Relaxed structures: Pnma SnSe(100) on P63/mmc InSe(0001)

3 cells of SnSe(100) on 4 of InSe(0001), with [010] along [11-20]; the film is strained by +0.9% and −2.1% in the plane and +0.3% along its normal. The learned potential PET-MAD placed the film on the substrate, for up to three pairs of terminations. DFT then relaxed up to 6 Å on each side of the interface, with the rest of the substrate held and the rest of the film rigid, and the same atoms of each slab alone.

The interface (24 In, 48 Se and 24 Sn atoms), relaxed in r2SCAN+rVV10:
96
Lattice="4.0256 0 0 0 13.9452 0 0 0 60.48" pbc="T T F"
Se 0.006 2.33 7.317
Se 2.019 5.816 7.317
Se 0.006 9.303 7.317
Se 2.019 12.789 7.317
In 2.019 1.17 8.586
In 0.006 4.656 8.586
In 2.019 8.142 8.586
In 0.006 11.629 8.586
In 2.013 1.162 11.384
In 0 4.648 11.384
In 2.013 8.135 11.384
In 0 11.621 11.384
Se 0 2.324 12.652
Se 2.013 5.81 12.652
Se 0 9.297 12.652
Se 2.013 12.783 12.652
Se 2.013 1.162 15.781
Se 0 4.648 15.781
Se 2.013 8.135 15.781
Se 0 11.621 15.781
In 0 2.324 17.048
In 2.013 5.81 17.048
In 0 9.297 17.048
In 2.013 12.783 17.048
In 0 2.324 19.839
In 2.013 5.81 19.839
In 0 9.297 19.839
In 2.013 12.783 19.839
Se 2.013 1.162 21.107
Se 0 4.648 21.107
Se 2.013 8.135 21.107
Se 0 11.621 21.107
Se 0 2.324 24.236
Se 2.013 5.81 24.236
Se 0 9.297 24.236
Se 2.013 12.783 24.236
In 2.013 1.162 25.503
In 0 4.644 25.492
In 2.013 8.135 25.498
In 0 11.626 25.511
In 2.011 1.147 28.291
In 0 4.604 28.268
In 2.013 8.139 28.285
In 0 11.629 28.308
Se 2.013 5.787 29.517
Se 4.024 2.302 29.57
Se 0 9.291 29.564
Se 2.013 12.781 29.588
Sn 2.002 1.102 32.759
Sn 2.002 10.364 32.81
Sn 2.002 5.828 32.931
Se 4.015 13.17 33.047
Se 4.015 3.927 33.078
Se 4.016 8.502 33.172
Se 2 1.555 35.449
Se 2 10.873 35.476
Se 2.001 6.208 35.637
Sn 4.013 3.423 35.777
Sn 4.013 12.744 35.772
Sn 4.014 8.083 35.901
Sn 2.001 4.537 38.546
Sn 2.001 9.185 38.546
Sn 2.001 13.834 38.546
Se 4.01 1.715 38.898
Se 4.01 6.363 38.898
Se 4.01 11.012 38.898
Se 1.994 4.037 41.281
Se 1.994 8.686 41.281
Se 1.994 13.334 41.281
Sn 4.008 2.208 41.632
Sn 4.008 6.857 41.632
Sn 4.008 11.505 41.632
Sn 1.991 1.058 44.306
Sn 1.991 5.706 44.306
Sn 1.991 10.354 44.306
Se 4.007 3.881 44.663
Se 4.007 8.53 44.663
Se 4.007 13.178 44.663
Se 1.997 1.558 47.039
Se 1.997 6.206 47.039
Se 1.997 10.855 47.039
Sn 4.01 3.385 47.395
Sn 4.01 8.034 47.395
Sn 4.01 12.682 47.395
Sn 1.994 4.497 50.126
Sn 1.994 9.146 50.126
Sn 1.994 13.794 50.126
Se 4.005 1.704 50.438
Se 4.005 6.353 50.438
Se 4.005 11.001 50.438
Se 1.994 4.025 52.831
Se 1.994 8.674 52.831
Se 1.994 13.322 52.831
Sn 4.005 2.16 53.146
Sn 4.005 6.808 53.146
Sn 4.005 11.457 53.146

The strained slab of Pnma SnSe(100) alone (24 Se and 24 Sn atoms), relaxed in r2SCAN+rVV10:
48
Lattice="4.0256 0 0 0 13.9452 0 0 0 33.6" pbc="T T F"
Sn 2.006 1.137 6.65
Sn 2.006 5.785 6.649
Sn 2.006 10.432 6.651
Se 4.019 3.919 6.956
Se 4.019 8.566 6.956
Se 4.018 13.216 6.956
Se 2.006 1.591 9.336
Se 2.006 6.239 9.335
Se 2.006 10.888 9.336
Sn 4.02 3.457 9.661
Sn 4.019 8.105 9.662
Sn 4.019 12.753 9.662
Sn 2.017 4.551 12.379
Sn 2.017 9.2 12.379
Sn 2.017 13.848 12.379
Se 0.001 1.729 12.731
Se 0.001 6.377 12.731
Se 0.001 11.026 12.731
Se 2.011 4.051 15.113
Se 2.011 8.7 15.113
Se 2.011 13.348 15.113
Sn 4.024 2.223 15.464
Sn 4.024 6.871 15.464
Sn 4.024 11.519 15.464
Sn 2.008 1.072 18.138
Sn 2.008 5.72 18.138
Sn 2.008 10.369 18.138
Se 4.023 3.895 18.495
Se 4.023 8.544 18.495
Se 4.023 13.192 18.495
Se 2.014 1.572 20.871
Se 2.014 6.22 20.871
Se 2.014 10.869 20.871
Sn 0.001 3.399 21.227
Sn 0.001 8.048 21.227
Sn 0.001 12.696 21.227
Sn 2.011 4.511 23.958
Sn 2.011 9.16 23.958
Sn 2.011 13.808 23.958
Se 4.022 1.719 24.27
Se 4.022 6.367 24.27
Se 4.022 11.015 24.27
Se 2.01 4.039 26.663
Se 2.01 8.688 26.663
Se 2.01 13.336 26.663
Sn 4.021 2.174 26.978
Sn 4.021 6.823 26.978
Sn 4.021 11.471 26.978
